Relaxed structures from a DFT study of a free-standing 0.73 nm thick (11-20) film of WC (P-6m2); 5 atomic layers

They can include metastable forms, forms that only their symmetry keeps from distorting, and reference structures, such as a clean host or a free molecule. Many lattices were held, and may come from another functional.

A film (5 C and 5 W atoms), relaxed in PBEsol:
10
Lattice="2.8405 0 0 0 5.0513 0 0 0 20.8" pbc="T T F"
W 0 0.105 7.616
C 1.42 1.563 7.666
W 0 2.536 8.944
C 1.42 4.201 8.94
W 0 0.009 10.4
C 1.42 1.701 10.4
W 0 2.536 11.856
C 1.42 4.201 11.86
C 1.42 1.563 13.134
W 0 0.105 13.184

A film (5 C and 5 W atoms, net moment 0.4 μB), relaxed in r2SCAN:
10
Lattice="2.8405 0 0 0 5.0513 0 0 0 20.8" pbc="T T F"
W 0 0.106 7.595
C 1.42 1.568 7.644
W 0 2.535 8.938
C 1.42 4.2 8.925
W 0 0.006 10.4
C 1.42 1.697 10.4
W 0 2.535 11.862
C 1.42 4.2 11.875
W 0 0.106 13.205
C 1.42 1.568 13.156
